Relaxed structures from a DFT study of Hf(OiPr)4 adsorbed on amorphous SiO2 with 4.1 Si-CH3 per nm²

They can include metastable forms and reference structures, such as a clean host or a free molecule. Learned potentials proposed many of the starting structures, and made any amorphous part.

A slab (C24H76HfO112Si58), relaxed in r2SCAN+rVV10 with the first 68 atoms held:
271
Lattice="16.9037 0 0 -0.0083 17.1644 0 0 0 35" pbc="T T F"
H 10.616 1.342 5
H 2.16 9.924 5
H 2.668 0.668 5.221
H 15.612 7.37 5.189
H 7.798 8.538 5.236
H 11.116 9.251 5.221
H 7.156 15.953 5.189
H 16.245 17.12 5.236
O 8.445 7.943 5.618
O 16.893 16.526 5.618
O 2.127 1.013 5.933
O 10.575 9.595 5.933
O 16.772 5.327 6.092
O 8.316 13.909 6.092
H 2.018 3.974 6.212
H 10.465 12.556 6.212
Si 10.798 1.415 6.449
Si 15.903 6.655 6.436
Si 2.342 9.997 6.449
Si 7.447 15.237 6.436
O 12.301 2.023 6.744
Si 9.534 8.569 6.654
O 3.845 10.605 6.744
Si 1.078 17.151 6.654
H 5.013 0.811 6.884
H 13.46 9.393 6.884
Si 1.007 4.649 7.027
Si 9.455 13.231 7.027
O 9.667 2.399 7.086
O 14.518 6.223 7.147
O 2.218 8.501 7.092
O 1.211 10.981 7.086
O 6.062 14.805 7.147
O 10.665 17.083 7.092
O 10.306 7.273 7.21
O 1.85 15.855 7.21
O 16.693 7.598 7.481
O 8.237 16.18 7.481
O 14.925 2.126 7.704
O 6.469 10.708 7.704
O 0.374 0.865 7.784
O 1.732 5.891 7.81
O 8.822 9.447 7.784
O 10.179 14.474 7.81
O 10.386 4.781 7.875
O 1.93 13.363 7.875
Si 13.327 1.973 8
O 0.263 3.551 7.951
Si 1.32 7.47 7.968
Si 4.871 10.555 8
O 8.71 12.133 7.951
Si 9.767 16.052 7.968
Si 16.445 2.143 8.301
Si 9.608 3.451 8.312
Si 10.825 6.255 8.346
Si 7.989 10.725 8.301
Si 1.152 12.034 8.312
Si 2.369 14.837 8.346
O 13.062 0.506 8.647
O 4.606 9.089 8.647
O 8.096 3.811 8.835
O 16.543 12.393 8.835
O 12.956 3.131 9.101
O 4.5 11.713 9.101
O 10.351 2.717 9.562
O 1.894 11.3 9.562
O 10.039 6.651 9.685
O 1.583 15.233 9.685
Si 5.168 0.888 8.334
Si 13.62 9.469 8.334
O 6.301 2.01 8.476
O 14.755 10.589 8.476
O 12.414 6.215 8.658
Si 14 6.534 8.666
O 3.958 14.8 8.658
Si 5.544 15.118 8.665
O 14.178 8.099 8.986
O 5.721 16.684 8.985
O 3.832 1.283 9.17
O 12.286 9.869 9.166
O 1.286 7.89 9.528
O 9.734 16.476 9.527
Si 7.009 2.903 9.59
Si 15.457 11.484 9.593
O 14.885 5.781 9.814
O 6.432 14.371 9.811
O 16.477 1.984 9.901
O 8.015 10.569 9.9
Si 13.231 0.084 10.203
Si 4.776 8.672 10.207
O 5.855 3.772 10.332
O 14.3 12.35 10.335
O 14.661 16.589 10.439
O 6.211 8.012 10.464
O 7.917 1.978 10.58
O 2.096 2.538 10.592
O 16.366 10.56 10.582
O 10.54 11.126 10.569
Si 3.281 1.431 10.689
Si 13.144 2.974 10.71
O 3.572 7.739 10.715
Si 11.722 10.018 10.68
Si 4.69 11.565 10.711
O 12.019 16.318 10.714
O 0.106 4.363 10.827
O 8.558 12.955 10.809
Si 9.476 2.348 10.918
Si 0.535 2.782 10.935
Si 1.023 10.928 10.916
Si 8.982 11.374 10.924
Si 15.471 4.876 11.027
Si 2.001 8.07 10.963
Si 7.021 13.467 11.023
Si 10.448 16.652 10.962
O 13.135 1.42 11.093
O 14.604 3.523 11.066
Si 10.092 7.367 11.128
O 4.678 10.011 11.094
O 6.149 12.118 11.064
Si 1.643 15.943 11.132
O 11.222 8.55 11.197
O 2.771 17.128 11.215
O 8.683 8.087 11.359
O 0.229 16.661 11.358
O 10.177 1.012 11.514
O 1.723 9.593 11.514
O 4.449 2.038 11.678
O 12.118 3.673 11.745
O 12.878 10.628 11.681
O 3.664 12.267 11.743
Si 5.216 3.483 11.8
Si 7.147 7.884 11.775
Si 13.654 12.067 11.803
O 0.917 12.246 11.848
Si 15.592 16.446 11.751
O 9.361 3.664 11.857
O 1.473 7.044 12.073
O 9.923 15.623 12.07
O 10.26 6.187 12.231
O 6.911 6.349 12.232
O 1.813 14.776 12.249
O 15.351 14.911 12.197
O 0.34 2.176 12.408
O 4.185 4.574 12.426
O 8.792 10.778 12.397
O 12.639 13.173 12.434
O 15.318 5.466 12.538
O 6.884 14.064 12.532
O 6.516 3.672 12.787
O 14.947 12.242 12.796
O 15.283 0.436 12.865
Si 9.718 4.829 12.934
O 6.844 9.038 12.888
Si 1.261 13.404 12.933
H 1.89 4.208 13.155
H 10.362 12.775 13.166
H 0.238 4.66 13.282
Si 6.904 5.177 13.343
H 8.706 13.217 13.288
Si 15.355 13.75 13.326
Si 12.172 3.559 13.404
Si 3.726 12.168 13.405
Si 16.157 1.685 13.505
H 12.294 7.118 13.512
Si 7.722 10.295 13.516
Si 1.714 6.576 13.626
Si 10.168 15.148 13.619
H 11.443 1.278 13.691
H 13.197 1.314 13.724
C 1.197 4.81 13.744
H 3.015 9.884 13.71
H 4.77 9.931 13.716
C 9.665 13.38 13.746
O 6.83 11.622 13.842
O 15.287 3.018 13.854
O 10.791 4.208 13.94
O 13.276 4.602 13.939
Si 14.885 4.608 13.895
O 8.423 5.117 13.896
O 2.34 12.804 13.946
O 4.825 13.225 13.921
Si 6.435 13.211 13.888
O 16.865 13.688 13.865
C 12.305 1.845 14.044
Si 4.205 5.146 13.992
O 3.321 6.507 14.007
H 11.701 8.721 13.979
C 3.879 10.456 14.048
Si 12.676 13.753 14
O 11.774 15.102 14.007
C 12.336 7.884 14.284
O 5.744 5.552 14.393
H 13.364 8.251 14.353
O 14.217 14.175 14.389
H 8.28 16.491 14.418
H 16.741 7.917 14.461
H 9.817 0.181 14.627
H 1.364 8.783 14.612
C 0.89 7.806 14.729
C 9.323 16.371 14.715
H 0.758 0.237 14.78
H 3.05 3.075 14.772
H 1.181 4.419 14.759
H 9.324 8.947 14.772
H 11.539 11.679 14.81
H 9.651 13.001 14.765
C 0.095 1.072 15.019
C 8.611 9.74 15.014
H 12.275 1.87 15.137
H 3.867 10.483 15.141
C 3.743 3.805 15.186
C 12.239 12.413 15.205
H 9.453 2.543 15.374
H 0.69 1.857 15.489
H 7.014 2.858 15.517
H 4.657 3.278 15.47
C 15.393 5.439 15.456
H 14.982 6.451 15.47
O 10.528 6.879 15.508
H 9.16 10.569 15.466
H 13.161 11.89 15.47
C 6.944 14.031 15.454
H 6.533 15.041 15.481
H 16.458 5.499 15.648
C 11.868 7.335 15.619
H 8.01 14.087 15.645
H 16.269 0.715 15.749
H 0.954 7.529 15.782
H 7.931 9.323 15.757
H 9.354 16.077 15.766
H 12.499 6.473 15.881
H 7.444 1.233 16.07
H 3.309 4.211 16.102
H 11.823 12.821 16.129
H 5.491 7.353 16.201
C 7.533 2.297 16.296
H 14.925 4.889 16.276
H 6.478 13.47 16.268
C 8.993 2.719 16.358
O 7.463 6.909 16.389
H 11.383 9.261 16.454
O 9.076 4.09 16.637
Hf 9.17 6.01 16.614
C 11.98 8.384 16.717
H 13.018 8.7 16.843
H 5.764 5.002 16.996
C 6.206 7.112 16.998
H 9.748 0.873 17.204
H 7.046 2.496 17.254
C 9.77 1.944 17.41
H 10.811 2.271 17.43
H 6.562 9.2 17.46
C 5.757 5.837 17.697
H 11.612 7.994 17.667
C 6.283 8.278 17.972
H 4.75 5.944 18.108
H 9.335 2.118 18.398
O 9.697 6.43 18.413
H 6.439 5.603 18.521
H 5.318 8.439 18.459
H 7.033 8.072 18.74
H 11.14 4.255 18.991
H 12.169 5.7 18.978
C 11.396 5.167 19.535
C 10.157 6.036 19.684
H 8.754 4.42 19.884
H 10.426 6.95 20.233
C 9.045 5.32 20.432
H 11.802 4.889 20.511
H 8.171 5.966 20.525
H 9.369 5.03 21.434

A slab (C24H76HfO112Si58), relaxed in r2SCAN+rVV10 with the first 68 atoms held:
271
Lattice="16.9037 0 0 -0.0083 17.1644 0 0 0 35" pbc="T T F"
H 10.616 1.342 5
H 2.16 9.924 5
H 2.668 0.668 5.221
H 15.612 7.37 5.189
H 7.798 8.538 5.236
H 11.116 9.251 5.221
H 7.156 15.953 5.189
H 16.245 17.12 5.236
O 8.445 7.943 5.618
O 16.893 16.526 5.618
O 2.127 1.013 5.933
O 10.575 9.595 5.933
O 16.772 5.327 6.092
O 8.316 13.909 6.092
H 2.018 3.974 6.212
H 10.465 12.556 6.212
Si 10.798 1.415 6.449
Si 15.903 6.655 6.436
Si 2.342 9.997 6.449
Si 7.447 15.237 6.436
O 12.301 2.023 6.744
Si 9.534 8.569 6.654
O 3.845 10.605 6.744
Si 1.078 17.151 6.654
H 5.013 0.811 6.884
H 13.46 9.393 6.884
Si 1.007 4.649 7.027
Si 9.455 13.231 7.027
O 9.667 2.399 7.086
O 14.518 6.223 7.147
O 2.218 8.501 7.092
O 1.211 10.981 7.086
O 6.062 14.805 7.147
O 10.665 17.083 7.092
O 10.306 7.273 7.21
O 1.85 15.855 7.21
O 16.693 7.598 7.481
O 8.237 16.18 7.481
O 14.925 2.126 7.704
O 6.469 10.708 7.704
O 0.374 0.865 7.784
O 1.732 5.891 7.81
O 8.822 9.447 7.784
O 10.179 14.474 7.81
O 10.386 4.781 7.875
O 1.93 13.363 7.875
Si 13.327 1.973 8
O 0.263 3.551 7.951
Si 1.32 7.47 7.968
Si 4.871 10.555 8
O 8.71 12.133 7.951
Si 9.767 16.052 7.968
Si 16.445 2.143 8.301
Si 9.608 3.451 8.312
Si 10.825 6.255 8.346
Si 7.989 10.725 8.301
Si 1.152 12.034 8.312
Si 2.369 14.837 8.346
O 13.062 0.506 8.647
O 4.606 9.089 8.647
O 8.096 3.811 8.835
O 16.543 12.393 8.835
O 12.956 3.131 9.101
O 4.5 11.713 9.101
O 10.351 2.717 9.562
O 1.894 11.3 9.562
O 10.039 6.651 9.685
O 1.583 15.233 9.685
Si 5.171 0.886 8.337
Si 13.619 9.473 8.333
O 6.307 2.005 8.482
O 14.757 10.59 8.475
O 12.414 6.214 8.659
Si 14 6.536 8.665
O 3.958 14.797 8.659
Si 5.545 15.114 8.666
O 14.173 8.102 8.986
O 5.722 16.68 8.987
O 3.837 1.284 9.175
O 12.285 9.878 9.165
O 1.295 7.884 9.529
O 9.737 16.468 9.529
Si 7.011 2.902 9.595
Si 15.459 11.483 9.593
O 14.893 5.788 9.808
O 6.435 14.363 9.812
O 16.467 1.984 9.902
O 8.023 10.561 9.902
Si 13.237 0.085 10.202
Si 4.784 8.671 10.202
O 5.855 3.768 10.337
O 14.303 12.349 10.336
O 6.232 8.028 10.427
O 14.667 16.588 10.439
O 7.923 1.984 10.588
O 2.087 2.529 10.592
O 16.369 10.557 10.581
O 10.543 11.122 10.588
Si 3.279 1.429 10.692
Si 13.135 2.979 10.712
O 3.585 7.732 10.715
Si 11.729 10.018 10.682
Si 4.69 11.56 10.711
O 12.027 16.316 10.715
O 0.106 4.36 10.817
O 8.559 12.941 10.825
Si 9.486 2.339 10.919
Si 0.528 2.78 10.936
Si 1.026 10.922 10.916
Si 8.983 11.36 10.938
Si 15.476 4.885 11.023
Si 2.013 8.062 10.964
Si 7.022 13.458 11.025
Si 10.455 16.642 10.963
O 13.145 1.424 11.088
O 14.586 3.547 11.075
Si 10.114 7.355 11.133
O 4.677 10.006 11.093
O 6.152 12.107 11.063
Si 1.644 15.941 11.133
O 11.231 8.546 11.192
O 2.774 17.125 11.216
O 8.697 8.049 11.396
O 0.232 16.661 11.365
O 10.184 1.002 11.511
O 1.729 9.587 11.51
O 4.437 2.046 11.686
O 12.092 3.659 11.748
O 12.889 10.623 11.681
O 3.668 12.265 11.745
Si 5.213 3.486 11.807
Si 7.143 7.868 11.751
Si 13.66 12.064 11.805
Si 15.593 16.447 11.753
O 9.393 3.643 11.874
O 0.922 12.238 11.851
O 1.491 7.037 12.076
O 9.931 15.616 12.075
O 10.331 6.165 12.22
O 6.861 6.335 12.182
O 1.817 14.771 12.246
O 15.351 14.913 12.201
O 0.327 2.183 12.412
O 4.199 4.589 12.442
O 8.793 10.748 12.409
O 12.644 13.165 12.44
O 15.353 5.484 12.531
O 6.881 14.053 12.534
O 6.513 3.667 12.794
O 14.956 12.241 12.795
O 15.279 0.438 12.865
Si 9.735 4.831 12.924
O 6.822 9.024 12.86
Si 1.265 13.4 12.933
H 1.911 4.199 13.17
H 10.366 12.777 13.17
H 0.254 4.641 13.308
Si 6.909 5.181 13.314
H 8.71 13.222 13.291
Si 15.36 13.748 13.328
Si 12.189 3.561 13.409
Si 3.727 12.161 13.407
Si 16.138 1.698 13.507
H 12.433 7.308 13.518
Si 7.701 10.266 13.509
H 13.197 1.306 13.626
Si 1.726 6.571 13.631
Si 10.178 15.148 13.628
H 11.444 1.299 13.665
H 3 9.882 13.7
H 4.754 9.915 13.709
O 15.258 3.03 13.84
C 1.218 4.802 13.757
O 8.431 5.155 13.826
O 6.837 11.608 13.843
C 9.668 13.38 13.752
Si 14.882 4.629 13.878
O 13.271 4.658 13.863
O 2.345 12.805 13.948
O 4.831 13.208 13.931
Si 6.44 13.199 13.891
O 16.87 13.688 13.865
C 12.33 1.837 14.007
O 10.792 4.21 13.985
Si 4.237 5.171 14.006
O 3.332 6.516 14.02
H 11.482 8.728 13.982
C 3.868 10.446 14.043
Si 12.682 13.746 14.005
O 11.784 15.097 14.01
C 12.31 8.078 14.279
H 13.22 8.684 14.314
O 5.781 5.591 14.395
H 16.758 7.946 14.415
O 14.223 14.166 14.394
H 8.305 16.504 14.473
H 9.851 0.19 14.612
C 0.889 7.797 14.728
H 1.396 8.761 14.663
C 9.358 16.382 14.731
H 0.732 0.268 14.811
H 3.058 3.129 14.84
H 1.214 4.424 14.777
H 11.552 11.667 14.813
H 9.652 12.996 14.77
H 9.114 8.759 14.852
C 0.061 1.101 15.034
C 8.51 9.652 15.037
H 12.345 1.835 15.095
H 3.853 10.468 15.135
C 3.812 3.824 15.204
C 12.243 12.408 15.211
H 4.728 3.259 15.396
C 15.384 5.433 15.45
H 15.162 6.5 15.413
H 0.644 1.893 15.506
O 10.838 6.66 15.549
H 9.156 10.417 15.473
H 13.166 11.892 15.486
C 6.952 14.024 15.453
H 6.522 15.027 15.481
H 7.287 3.195 15.554
C 12.017 7.453 15.631
H 8.018 14.103 15.633
H 16.423 5.307 15.738
H 16.227 0.746 15.757
H 0.894 7.488 15.775
H 7.757 9.385 15.783
H 9.428 16.105 15.785
H 12.868 6.801 15.895
H 11.816 12.816 16.13
H 3.478 4.23 16.162
H 14.747 4.994 16.221
H 6.505 13.457 16.273
O 8.981 3.921 16.407
H 8.608 1.328 16.533
Hf 10.614 4.935 16.491
H 11.035 9.164 16.497
C 7.736 3.301 16.555
O 12.236 3.857 16.617
C 11.873 8.501 16.724
H 12.781 9.104 16.804
H 13.686 2.459 16.901
H 6.666 5.136 16.95
H 11.434 1.378 17.116
C 7.923 1.912 17.147
H 6.97 1.381 17.206
C 6.826 4.163 17.416
C 12.885 2.948 17.481
H 5.854 3.685 17.558
H 11.685 8.023 17.686
C 11.906 1.886 17.96
H 8.199 6.828 18.122
H 8.34 1.99 18.154
H 14.216 4.446 18.303
O 10.518 5.561 18.313
H 7.283 4.311 18.397
H 12.407 1.138 18.578
H 11.118 2.356 18.557
H 9.435 7.998 18.606
C 13.508 3.693 18.652
C 8.835 7.152 18.948
H 12.725 4.201 19.218
H 14.036 3.004 19.314
C 9.742 6.014 19.395
H 9.114 5.178 19.74
H 8.194 7.485 19.767
H 11.3 7.257 20.211
C 10.66 6.432 20.532
H 11.297 5.599 20.834
H 10.081 6.757 21.399

A slab (C24H76HfO112Si58), relaxed in r2SCAN+rVV10 with the first 68 atoms held:
271
Lattice="16.9037 0 0 -0.0083 17.1644 0 0 0 35" pbc="T T F"
H 10.616 1.342 5
H 2.16 9.924 5
H 2.668 0.668 5.221
H 15.612 7.37 5.189
H 7.798 8.538 5.236
H 11.116 9.251 5.221
H 7.156 15.953 5.189
H 16.245 17.12 5.236
O 8.445 7.943 5.618
O 16.893 16.526 5.618
O 2.127 1.013 5.933
O 10.575 9.595 5.933
O 16.772 5.327 6.092
O 8.316 13.909 6.092
H 2.018 3.974 6.212
H 10.465 12.556 6.212
Si 10.798 1.415 6.449
Si 15.903 6.655 6.436
Si 2.342 9.997 6.449
Si 7.447 15.237 6.436
O 12.301 2.023 6.744
Si 9.534 8.569 6.654
O 3.845 10.605 6.744
Si 1.078 17.151 6.654
H 5.013 0.811 6.884
H 13.46 9.393 6.884
Si 1.007 4.649 7.027
Si 9.455 13.231 7.027
O 9.667 2.399 7.086
O 14.518 6.223 7.147
O 2.218 8.501 7.092
O 1.211 10.981 7.086
O 6.062 14.805 7.147
O 10.665 17.083 7.092
O 10.306 7.273 7.21
O 1.85 15.855 7.21
O 16.693 7.598 7.481
O 8.237 16.18 7.481
O 14.925 2.126 7.704
O 6.469 10.708 7.704
O 0.374 0.865 7.784
O 1.732 5.891 7.81
O 8.822 9.447 7.784
O 10.179 14.474 7.81
O 10.386 4.781 7.875
O 1.93 13.363 7.875
Si 13.327 1.973 8
O 0.263 3.551 7.951
Si 1.32 7.47 7.968
Si 4.871 10.555 8
O 8.71 12.133 7.951
Si 9.767 16.052 7.968
Si 16.445 2.143 8.301
Si 9.608 3.451 8.312
Si 10.825 6.255 8.346
Si 7.989 10.725 8.301
Si 1.152 12.034 8.312
Si 2.369 14.837 8.346
O 13.062 0.506 8.647
O 4.606 9.089 8.647
O 8.096 3.811 8.835
O 16.543 12.393 8.835
O 12.956 3.131 9.101
O 4.5 11.713 9.101
O 10.351 2.717 9.562
O 1.894 11.3 9.562
O 10.039 6.651 9.685
O 1.583 15.233 9.685
Si 5.17 0.886 8.333
Si 13.617 9.469 8.335
O 6.308 2.003 8.474
O 14.746 10.594 8.482
O 12.415 6.214 8.659
Si 14.001 6.533 8.668
O 3.958 14.798 8.658
Si 5.544 15.117 8.664
O 14.178 8.099 8.986
O 5.72 16.683 8.986
O 3.833 1.282 9.166
O 12.28 9.864 9.169
O 1.287 7.891 9.528
O 9.731 16.481 9.524
Si 7.011 2.9 9.588
Si 15.455 11.488 9.596
O 14.887 5.781 9.82
O 6.442 14.371 9.801
O 16.481 1.977 9.899
O 8.013 10.568 9.902
Si 13.227 0.081 10.202
Si 4.778 8.675 10.209
O 5.853 3.768 10.323
O 14.303 12.354 10.344
O 14.656 16.58 10.429
O 6.211 8.015 10.475
O 7.92 1.984 10.585
O 2.103 2.535 10.595
O 16.365 10.56 10.581
O 10.533 11.115 10.583
Si 3.286 1.425 10.687
Si 13.148 2.971 10.71
O 3.572 7.744 10.717
Si 11.72 10.014 10.685
Si 4.688 11.569 10.711
O 12.014 16.317 10.714
O 0.111 4.353 10.823
O 8.557 12.948 10.823
Si 9.48 2.352 10.921
Si 0.539 2.772 10.934
Si 1.021 10.93 10.916
Si 8.974 11.365 10.938
Si 15.476 4.866 11.025
Si 2.002 8.073 10.963
Si 7.022 13.472 11.02
Si 10.444 16.654 10.96
O 13.134 1.418 11.094
O 14.612 3.512 11.054
Si 10.093 7.365 11.13
O 4.68 10.015 11.095
O 6.145 12.128 11.061
Si 1.643 15.943 11.13
O 11.227 8.544 11.206
O 2.773 17.125 11.214
O 0.227 16.66 11.344
O 8.682 8.082 11.37
O 10.179 1.014 11.515
O 1.721 9.596 11.514
O 4.461 2.023 11.673
O 12.877 10.628 11.681
O 3.658 12.271 11.739
Si 15.593 16.426 11.732
Si 5.225 3.47 11.794
O 12.134 3.678 11.753
Si 7.145 7.887 11.789
Si 13.648 12.069 11.809
O 0.91 12.25 11.845
O 9.375 3.663 11.867
O 1.472 7.048 12.072
O 9.905 15.626 12.06
O 10.272 6.186 12.23
O 15.365 14.883 12.159
O 6.904 6.353 12.251
O 1.808 14.78 12.251
O 0.343 2.151 12.401
O 4.189 4.551 12.424
O 8.783 10.768 12.414
O 12.632 13.176 12.436
O 15.327 5.438 12.545
O 6.876 14.09 12.519
O 6.528 3.664 12.774
O 14.936 12.238 12.81
O 15.281 0.401 12.86
Si 9.727 4.835 12.94
O 6.839 9.043 12.9
Si 1.253 13.407 12.932
H 1.913 4.209 13.07
H 10.354 12.783 13.184
H 0.254 4.62 13.254
Si 6.902 5.167 13.346
H 8.697 13.228 13.3
Si 15.353 13.75 13.316
Si 12.183 3.56 13.413
Si 3.72 12.183 13.401
Si 16.162 1.647 13.494
Si 7.69 10.317 13.528
Si 1.718 6.551 13.615
Si 10.156 15.164 13.613
H 11.427 1.286 13.681
H 13.182 1.305 13.727
C 1.221 4.777 13.693
H 2.997 9.912 13.711
H 4.753 9.935 13.722
O 15.279 2.97 13.835
H 11.129 9.077 13.828
O 6.793 11.651 13.803
C 9.656 13.395 13.756
O 10.809 4.228 13.947
Si 14.91 4.565 13.899
O 8.424 5.111 13.899
O 2.33 12.807 13.945
Si 6.415 13.242 13.872
O 4.805 13.261 13.907
O 16.858 13.691 13.867
C 12.292 1.842 14.044
O 13.3 4.584 13.963
Si 4.203 5.116 13.99
O 3.324 6.48 13.996
C 3.869 10.474 14.05
Si 12.672 13.787 13.99
O 11.767 15.133 13.981
H 12.148 6.805 14.199
O 5.739 5.514 14.402
H 16.782 7.96 14.439
H 12.794 9.157 14.412
O 14.216 14.213 14.364
H 8.265 16.499 14.417
H 9.796 0.202 14.611
H 1.241 4.356 14.694
C 0.908 7.765 14.746
H 1.449 8.713 14.708
C 11.777 8.859 14.679
C 9.312 16.388 14.707
H 0.767 0.201 14.768
H 3.076 3.025 14.756
H 9.641 13.028 14.78
H 11.524 11.75 14.867
C 0.106 1.038 15.006
C 11.735 7.383 15.034
H 9.072 8.914 14.995
H 12.255 1.859 15.137
C 8.51 9.843 15.092
H 3.853 10.503 15.142
C 3.73 3.78 15.189
O 10.4 6.958 15.23
C 12.237 12.485 15.233
H 9.417 2.605 15.35
H 15.332 6.415 15.441
H 9.2 10.634 15.395
C 6.927 14.048 15.444
H 0.705 1.824 15.469
H 4.646 3.286 15.52
C 15.494 5.338 15.461
H 11.449 9.46 15.53
H 13.154 11.956 15.502
H 6.51 15.056 15.482
H 6.984 2.891 15.607
H 7.993 14.108 15.633
H 16.284 0.686 15.742
H 16.536 5.156 15.702
H 4.895 7.546 15.736
H 0.906 7.426 15.784
H 9.351 16.101 15.76
H 7.782 9.702 15.89
H 7.465 1.272 16.139
H 3.244 4.188 16.078
H 5.778 9.02 16.121
H 11.838 12.928 16.148
H 13.572 7.473 16.182
H 14.88 4.931 16.267
O 7.445 6.948 16.332
C 12.549 7.109 16.288
H 6.466 13.477 16.254
C 7.548 2.338 16.361
C 9.001 2.784 16.353
H 12.582 6.037 16.5
Hf 9.178 6.077 16.475
C 5.351 8.112 16.548
O 9.074 4.158 16.618
H 5.44 5.382 17.095
H 12.09 7.618 17.138
H 9.849 0.959 17.156
C 6.421 7.29 17.247
H 7.101 2.531 17.34
H 4.571 8.405 17.256
C 9.84 2.029 17.372
H 10.868 2.396 17.361
C 5.847 6.028 17.876
H 6.868 7.904 18.045
O 9.729 6.603 18.234
H 9.434 2.179 18.375
H 6.628 5.473 18.403
H 5.055 6.266 18.589
H 10.68 4.424 19.469
H 12.099 6.548 19.495
C 9.95 6.444 19.616
H 8.933 4.539 19.701
H 11.307 8.121 19.683
C 9.892 4.973 19.99
C 11.281 7.075 19.991
H 9.147 6.978 20.143
H 10.026 4.841 21.066
H 11.442 7.027 21.07
